Relaxed structures: Im-3m Mo(110) on Fm-3m Ar(111)

8 cells of Mo(110) on 5 of Ar(111), with [001] along [1-21]; the film is strained by +2.8% and +0.7% in the plane and −1.2% along its normal. The learned potential PET-MAD placed the film on the substrate, for up to three pairs of terminations. DFT then relaxed up to 6 Å on each side of the interface, with the rest of the substrate held and the rest of the film rigid, and the same atoms of each slab alone.

The interface (Ar35Mo48), relaxed in r2SCAN+rVV10:
83
Lattice="0 6.3399 0 -9.1508 -3.1699 0 0 0 46.08" pbc="T T F"
Ar -7.355 -0.013 6.538
Ar -3.694 -0.013 6.538
Ar -5.524 3.157 6.538
Ar -1.864 3.157 6.538
Ar -0.034 6.327 6.538
Ar -7.363 -2.132 9.627
Ar -5.533 1.038 9.627
Ar -1.873 1.038 9.627
Ar -3.703 4.208 9.627
Ar -0.043 4.208 9.627
Ar -5.49 -1.057 12.766
Ar -7.321 2.113 12.766
Ar -3.66 2.113 12.766
Ar 0 2.113 12.766
Ar -1.83 5.283 12.766
Ar -7.321 0 15.755
Ar -3.66 0 15.755
Ar 0 0 15.755
Ar -5.49 3.17 15.755
Ar -1.83 3.17 15.755
Ar -7.321 -2.113 18.744
Ar -5.49 1.057 18.744
Ar -1.83 1.057 18.744
Ar -3.66 4.227 18.744
Ar 0 4.227 18.744
Ar -9.106 -0.975 21.826
Ar -5.457 -0.996 21.823
Ar -7.284 2.184 21.808
Ar -3.6 2.191 21.843
Ar -1.794 5.38 21.836
Ar -9.085 -3.069 24.871
Ar -7.249 0.103 24.902
Ar -3.609 0.079 24.911
Ar -5.437 3.269 24.899
Ar -1.764 3.298 24.901
Mo -8.302 -0.647 28.784
Mo -3.726 -0.645 28.782
Mo -6.017 0.936 28.784
Mo -1.443 0.937 28.784
Mo -8.301 2.523 28.783
Mo -3.727 2.521 28.785
Mo -6.02 4.105 28.782
Mo -1.443 4.104 28.78
Mo -8.304 -2.234 30.848
Mo -6.016 -0.65 30.847
Mo -8.304 0.936 30.848
Mo -3.729 0.936 30.849
Mo -6.016 2.521 30.848
Mo -1.441 2.52 30.848
Mo -3.729 4.107 30.847
Mo -1.441 5.69 30.846
Mo -8.305 -0.648 33.046
Mo -3.729 -0.648 33.045
Mo -6.017 0.936 33.045
Mo -1.441 0.936 33.045
Mo -8.305 2.522 33.045
Mo -3.73 2.522 33.045
Mo -6.016 4.106 33.045
Mo -1.442 4.106 33.045
Mo -8.305 -2.234 35.23
Mo -6.017 -0.649 35.23
Mo -8.305 0.936 35.23
Mo -3.73 0.936 35.23
Mo -6.017 2.521 35.23
Mo -1.442 2.521 35.23
Mo -3.73 4.106 35.23
Mo -1.442 5.691 35.23
Mo -8.304 -0.652 37.442
Mo -3.729 -0.652 37.442
Mo -6.017 0.933 37.442
Mo -1.441 0.933 37.442
Mo -8.304 2.518 37.442
Mo -3.729 2.518 37.442
Mo -6.017 4.103 37.442
Mo -1.441 4.103 37.442
Mo -8.307 -2.235 39.511
Mo -6.019 -0.65 39.511
Mo -8.307 0.935 39.511
Mo -3.731 0.935 39.511
Mo -6.019 2.52 39.511
Mo -1.444 2.52 39.511
Mo -3.731 4.105 39.511
Mo -1.444 5.69 39.511

The strained slab of Im-3m Mo(110) alone (Mo48), relaxed in r2SCAN+rVV10:
48
Lattice="0 6.3399 0 -9.1508 -3.1699 0 0 0 24" pbc="T T F"
Mo -8.311 -0.649 6.639
Mo -3.736 -0.649 6.639
Mo -6.024 0.936 6.639
Mo -1.448 0.936 6.639
Mo -8.311 2.521 6.639
Mo -3.736 2.521 6.639
Mo -6.024 4.106 6.639
Mo -1.448 4.106 6.639
Mo -8.311 -2.233 8.703
Mo -6.023 -0.648 8.703
Mo -8.311 0.937 8.703
Mo -3.736 0.937 8.703
Mo -6.023 2.522 8.703
Mo -1.448 2.522 8.703
Mo -3.736 4.107 8.703
Mo -1.448 5.692 8.703
Mo -8.311 -0.648 10.901
Mo -3.736 -0.648 10.901
Mo -6.024 0.936 10.901
Mo -1.448 0.936 10.901
Mo -8.311 2.521 10.901
Mo -3.736 2.522 10.901
Mo -6.024 4.106 10.901
Mo -1.448 4.106 10.901
Mo -8.311 -2.233 13.085
Mo -6.024 -0.648 13.085
Mo -8.311 0.937 13.085
Mo -3.736 0.937 13.085
Mo -6.024 2.522 13.085
Mo -1.448 2.522 13.085
Mo -3.736 4.107 13.085
Mo -1.448 5.692 13.085
Mo -8.31 -0.651 15.297
Mo -3.735 -0.651 15.297
Mo -6.023 0.934 15.297
Mo -1.447 0.934 15.297
Mo -8.31 2.519 15.297
Mo -3.735 2.519 15.297
Mo -6.023 4.104 15.297
Mo -1.447 4.104 15.297
Mo -8.313 -2.234 17.366
Mo -6.025 -0.649 17.366
Mo -8.313 0.936 17.366
Mo -3.737 0.936 17.366
Mo -6.025 2.521 17.366
Mo -1.45 2.521 17.366
Mo -3.737 4.106 17.366
Mo -1.45 5.691 17.366
